Relaxed crystal structures

BaUO4 (Pbcm), relaxed in r2SCAN:
{"group": "Pbcm", "cell": {"a": 5.795, "b": 8.146, "c": 8.249}, "sites": [["Ba", "4d", 0.4798, 0.1963, 0.25], ["U", "4a", 0, 0, 0], ["O", "4c", 0.1497, 0.25, 0], ["O", "4d", 0.1205, 0.527, 0.25], ["O", "8e", 0.2944, 0.5756, 0.5697]]}

BiUO4 (C2/c), relaxed in r2SCAN:
{"group": "C2/c", "cell": {"a": 7.443, "b": 10.876, "c": 5.505, "beta": 131.83}, "sites": [["Bi", "4e", 0, 0.1303, 0.25], ["U", "4e", 0, 0.6174, 0.25], ["O", "8f", 0.2079, 0.2586, 0.7236], ["O", "8f", 0.2256, 0.4905, 0.2574]]}

LuUO4 (I41/amd), relaxed in r2SCAN:
{"group": "I4_1/amd", "origin": 2, "cell": {"a": 5.283, "c": 10.598}, "sites": [["Lu", "4a", 0, 0.75, 0.125], ["U", "4b", 0, 0.25, 0.375], ["O", "16f", 0.257, 0, 0]]}

LuTaO4 (I41/a), relaxed in r2SCAN:
{"group": "I4_1/a", "origin": 2, "cell": {"a": 5.134, "c": 10.794}, "sites": [["Ta", "4a", 0, 0.25, 0.125], ["Lu", "4b", 0, 0.25, 0.625], ["O", "16f", 0.1851, -0.0006, 0.2166]]}

LuUO4 (I4/mcm), relaxed in r2SCAN:
{"group": "I4/mcm", "cell": {"a": 5.33, "c": 10.582}, "sites": [["Lu", "4a", 0, 0, 0.25], ["U", "4d", 0, 0.5, 0], ["O", "16l", 0.2219, 0.7219, 0.1241]]}

ThUO4 (I4/mcm), relaxed in r2SCAN:
{"group": "I4/mcm", "cell": {"a": 5.535, "c": 11.126}, "sites": [["Th", "4a", 0, 0, 0.25], ["U", "4d", 0, 0.5, 0], ["O", "16l", 0.2327, 0.7327, 0.1241]]}

CeThO4 (P4/mmm), relaxed in r2SCAN:
{"group": "P4/mmm", "cell": {"a": 3.906, "c": 5.522}, "sites": [["Ce", "1a", 0, 0, 0], ["Th", "1d", 0.5, 0.5, 0.5], ["O", "4i", 0, 0.5, 0.2456]]}

LuUO4 (P4/mbm), relaxed in r2SCAN:
{"group": "P4/mbm", "cell": {"a": 5.311, "c": 5.3}, "sites": [["Lu", "2b", 0, 0, 0.5], ["U", "2d", 0, 0.5, 0], ["O", "8k", 0.2285, 0.7285, 0.2455]]}

LuUO4 (P4/mmm), relaxed in PBEsol:
{"group": "P4/mmm", "cell": {"a": 3.718, "c": 5.241}, "sites": [["Lu", "1a", 0, 0, 0], ["U", "1d", 0.5, 0.5, 0.5], ["O", "4i", 0, 0.5, 0.2572]]}

LuTaO4 (P4/nbm), relaxed in r2SCAN:
{"group": "P4/nbm", "origin": 2, "cell": {"a": 5.014, "c": 5.181}, "sites": [["Ta", "2a", 0.25, 0.25, 0], ["Lu", "2d", 0.75, 0.25, 0.5], ["O", "8m", 0.0146, -0.0146, 0.2272]]}

YbUO4 (P4/mbm), relaxed in r2SCAN:
{"group": "P4/mbm", "cell": {"a": 5.312, "c": 5.316}, "sites": [["Yb", "2b", 0, 0, 0.5], ["U", "2d", 0, 0.5, 0], ["O", "8k", 0.2284, 0.7284, 0.2421]]}

CaUO4 (P4/mbm), no spin, relaxed in r2SCAN:
{"group": "P4/mbm", "cell": {"a": 5.317, "c": 5.471}, "sites": [["Ca", "2b", 0, 0, 0.5], ["U", "2d", 0, 0.5, 0], ["O", "8k", 0.2099, 0.7099, 0.23]]}
